Relaxed structures: P4/mmm CoPt(001) on P4/nmm WO3(001)

4 cells of CoPt(001) on 1 of WO3(001), with [010] along [100]; the film is strained by −0.8% and −0.8% in the plane and +0.9% along its normal. The learned potential PET-MAD placed the film on the substrate, for up to three pairs of terminations. DFT then relaxed up to 6 Å on each side of the interface, with the rest of the substrate held and the rest of the film rigid, and the same atoms of each slab alone.

The strained slab of P4/mmm CoPt(001) alone (16 Co and 16 Pt atoms), relaxed in r2SCAN+rVV10:
32
Lattice="5.3025 0 0 0 5.3025 0 0 0 26.88" pbc="T T F"
Co 1.323 1.6 6.908
Co 3.974 1.6 6.908
Co 1.323 4.251 6.908
Co 3.974 4.251 6.908
Pt 2.648 0.275 8.743
Pt 5.3 0.275 8.743
Pt 2.648 2.926 8.743
Pt 5.3 2.926 8.743
Co 1.323 1.6 10.617
Co 3.974 1.6 10.617
Co 1.323 4.252 10.617
Co 3.974 4.252 10.617
Pt 2.648 0.275 12.504
Pt 5.3 0.275 12.504
Pt 2.648 2.926 12.504
Pt 5.3 2.926 12.504
Co 1.323 1.6 14.376
Co 3.974 1.6 14.376
Co 1.323 4.251 14.376
Co 3.974 4.251 14.376
Pt 2.648 0.275 16.247
Pt 5.3 0.275 16.247
Pt 2.648 2.926 16.247
Pt 5.3 2.926 16.247
Co 1.323 1.6 18.119
Co 3.974 1.6 18.119
Co 1.323 4.251 18.119
Co 3.974 4.251 18.119
Pt 2.648 0.275 19.99
Pt 5.3 0.275 19.99
Pt 2.648 2.926 19.99
Pt 5.3 2.926 19.99

The interface (16 Co, 36 O, 16 Pt and 12 W atoms), relaxed in r2SCAN+rVV10:
80
Lattice="5.3025 0 0 0 5.3025 0 0 0 51.84" pbc="T T F"
O 0 2.65 6.72
W 0.006 2.653 8.405
O 1.351 1.299 8.679
O 3.949 1.298 8.681
O 1.346 4.006 8.669
O 3.942 3.998 8.669
W 2.656 0.001 9.096
O 5.3 2.655 10.727
O 2.653 5.3 10.813
W 0 2.651 12.482
O 1.326 1.326 12.739
O 3.977 1.326 12.739
O 1.326 3.977 12.739
O 3.977 3.977 12.739
W 2.651 0 12.995
O 0 2.651 14.649
O 2.651 0 14.748
W 0 2.651 16.402
O 1.326 1.326 16.659
O 3.977 1.326 16.659
O 1.326 3.977 16.659
O 3.977 3.977 16.659
W 2.651 0 16.916
O 0 2.651 18.57
O 2.651 0 18.669
W 0 2.651 20.323
O 1.326 1.326 20.579
O 3.977 1.326 20.579
O 1.326 3.977 20.579
O 3.977 3.977 20.579
W 2.651 0 20.836
O 0 2.651 22.49
O 2.651 0 22.589
W 0 2.651 24.243
O 1.326 1.326 24.5
O 3.977 1.326 24.5
O 1.326 3.977 24.5
O 3.977 3.977 24.5
W 2.651 0 24.745
O 5.302 2.653 26.392
O 2.653 0 26.53
W 0.003 2.652 28.113
O 1.227 1.273 28.498
O 3.925 1.426 28.503
O 1.382 3.877 28.5
O 4.08 4.032 28.506
W 2.654 0.001 28.613
O 2.647 0.004 30.393
Pt 5.282 1.336 32.072
Pt 2.631 1.358 32.082
Pt 2.631 3.958 32.084
Pt 5.282 3.981 32.072
Co 1.292 0.007 33.883
Co 3.968 0.007 33.883
Co 1.33 2.658 33.864
Co 3.932 2.658 33.866
Pt 2.63 1.331 35.796
Pt 5.281 1.333 35.782
Pt 2.63 3.986 35.796
Pt 5.282 3.984 35.782
Co 1.304 0.007 37.643
Co 3.956 0.007 37.643
Co 1.304 2.658 37.643
Co 3.956 2.658 37.643
Pt 2.63 1.333 39.514
Pt 5.281 1.333 39.514
Pt 2.63 3.984 39.514
Pt 5.281 3.984 39.514
Co 1.304 0.007 41.386
Co 3.956 0.007 41.386
Co 1.304 2.658 41.386
Co 3.956 2.658 41.386
Pt 2.63 1.333 43.257
Pt 5.281 1.333 43.257
Pt 2.63 3.984 43.257
Pt 5.281 3.984 43.257
Co 1.304 0.007 45.129
Co 3.956 0.007 45.129
Co 1.304 2.658 45.129
Co 3.956 2.658 45.129

The strained slab of P4/mmm CoPt(001) alone (16 Co and 16 Pt atoms), relaxed in r2SCAN+rVV10:
32
Lattice="5.3025 0 0 0 5.3025 0 0 0 26.88" pbc="T T F"
Pt 2.63 1.333 6.932
Pt 5.281 1.333 6.932
Pt 2.63 3.985 6.932
Pt 5.281 3.985 6.932
Co 1.304 0.008 8.721
Co 3.955 0.008 8.721
Co 1.304 2.659 8.721
Co 3.955 2.659 8.721
Pt 2.63 1.333 10.649
Pt 5.281 1.333 10.649
Pt 2.63 3.985 10.649
Pt 5.281 3.985 10.649
Co 1.304 0.008 12.504
Co 3.955 0.008 12.504
Co 1.304 2.659 12.504
Co 3.955 2.659 12.504
Pt 2.63 1.333 14.376
Pt 5.281 1.333 14.376
Pt 2.63 3.985 14.376
Pt 5.281 3.985 14.376
Co 1.304 0.008 16.247
Co 3.955 0.008 16.247
Co 1.304 2.659 16.247
Co 3.955 2.659 16.247
Pt 2.63 1.333 18.119
Pt 5.281 1.333 18.119
Pt 2.63 3.985 18.119
Pt 5.281 3.985 18.119
Co 1.304 0.008 19.99
Co 3.955 0.008 19.99
Co 1.304 2.659 19.99
Co 3.955 2.659 19.99
